Relaxed crystal structures

VSe5 (P-1), relaxed in r2SCAN+rVV10:
{"group": "P-1", "cell": {"a": 6.491, "b": 13.98, "c": 6.896, "alpha": 74.49, "beta": 81.21, "gamma": 85.93}, "sites": [["V", "2i", 0.0237, 0.7176, 0.7325], ["V", "2i", 0.5294, 0.7162, 0.7322], ["Se", "2i", 0.78, 0.567, 0.8576], ["Se", "2i", 0.8236, 0.6409, 0.5104], ["Se", "2i", 0.7298, 0.7485, 1.0141], ["Se", "2i", 0.7846, 0.8544, 0.5308], ["Se", "2i", 0.727, 0.9164, 1.0173], ["Se", "2i", 0.678, 0.99, 0.6717], ["Se", "2i", 0.2447, 0.8377, 0.8412], ["Se", "2i", 0.3128, 0.5988, 0.619], ["Se", "2i", 0.2321, 0.6737, 0.0298], ["Se", "2i", 0.3173, 0.7623, 0.4321]]}
